Relaxed point defects in BiCu3Al4O12 (Im-3)

Each is one defect in a periodic cell, named by the atoms that it adds and removes. Nearby atoms may have rearranged, and its site needn't be the most stable one. Unless it was free, the lattice is the bulk crystal's, which may come from another functional.

One O vacancy (Al16Bi4Cu12O47, net moment 2 μB), relaxed in r2SCAN:
79
Lattice="7.1584 7.1584 0 0 -7.1584 7.1584 7.1584 0 -7.1584" pbc="T T T"
O 10.839 2.353 -5.819
O 10.76 4.854 -5.795
Al 9.182 1.837 -5.429
Al 12.571 5.41 -5.365
O 7.158 -1.091 -5.012
O 8.493 3.504 -4.869
O 12.986 3.607 -4.83
O 5.017 1.32 -3.651
O 9.3 1.32 -3.651
Cu 7.158 -3.578 -3.551
Cu 3.627 -0.019 -3.592
Cu 10.689 -0.019 -3.592
O 11.971 1.396 -3.58
Cu 7.158 3.55 -3.585
Bi 10.821 3.666 -3.556
O 9.475 5.744 -3.585
O 12.042 5.719 -3.567
Cu 7.158 0.023 -3.485
O 8.515 3.588 -2.32
O 12.942 3.552 -2.292
O 7.158 -1.321 -2.085
O 7.158 1.29 -2.117
Al 5.408 -1.805 -1.755
Al 8.908 -1.805 -1.755
Al 5.391 1.81 -1.81
Al 8.926 1.81 -1.81
Al 12.501 1.774 -1.805
Al 8.959 5.358 -1.817
O 10.716 2.321 -1.375
O 10.748 4.845 -1.377
O 2.216 -0.007 -1.267
O 4.953 0 -1.269
O 9.363 0 -1.269
O 12.101 -0.007 -1.267
O 5.894 -4.984 0.049
O 8.422 -4.984 0.049
O 5.883 -2.25 0.041
O 8.434 -2.25 0.041
Cu 3.598 -0.007 -0.007
Bi 7.158 0.018 -0.039
Cu 10.719 -0.007 -0.007
O 5.905 2.225 0.018
O 8.412 2.225 0.018
Cu 3.628 3.601 -0.017
Cu 7.158 3.586 -0.002
Cu 10.688 3.601 -0.017
O 5.895 4.966 -0.012
O 8.421 4.966 -0.012
Cu 7.158 -3.602 0.056
O 3.477 -4.806 1.339
O 2.238 0.03 1.264
O 4.956 -0.004 1.26
O 9.361 -0.004 1.26
O 12.078 0.03 1.264
O 3.557 -2.304 1.364
Al 5.134 -5.322 1.73
Al 5.375 -1.801 1.804
Al 8.941 -1.801 1.804
Al 1.746 -1.749 1.793
Al 5.403 1.788 1.818
Al 8.913 1.788 1.818
O 7.158 -1.287 2.25
O 7.158 1.257 2.245
O 5.823 -3.654 2.289
O 1.331 -3.551 2.328
O 2.346 -5.763 3.578
Bi 3.496 -3.493 3.602
O 2.275 -1.44 3.591
O 4.842 -1.414 3.573
Cu 7.158 -0.007 3.59
O 5.802 -3.57 4.838
O 1.375 -3.606 4.867
O 7.158 -1.248 4.968
O 7.158 1.255 4.961
Al 5.357 -1.8 5.341
Al 1.816 -5.384 5.353
O 3.601 -4.838 5.784
O 3.569 -2.313 5.782
Bi 7.158 -0.05 7.046
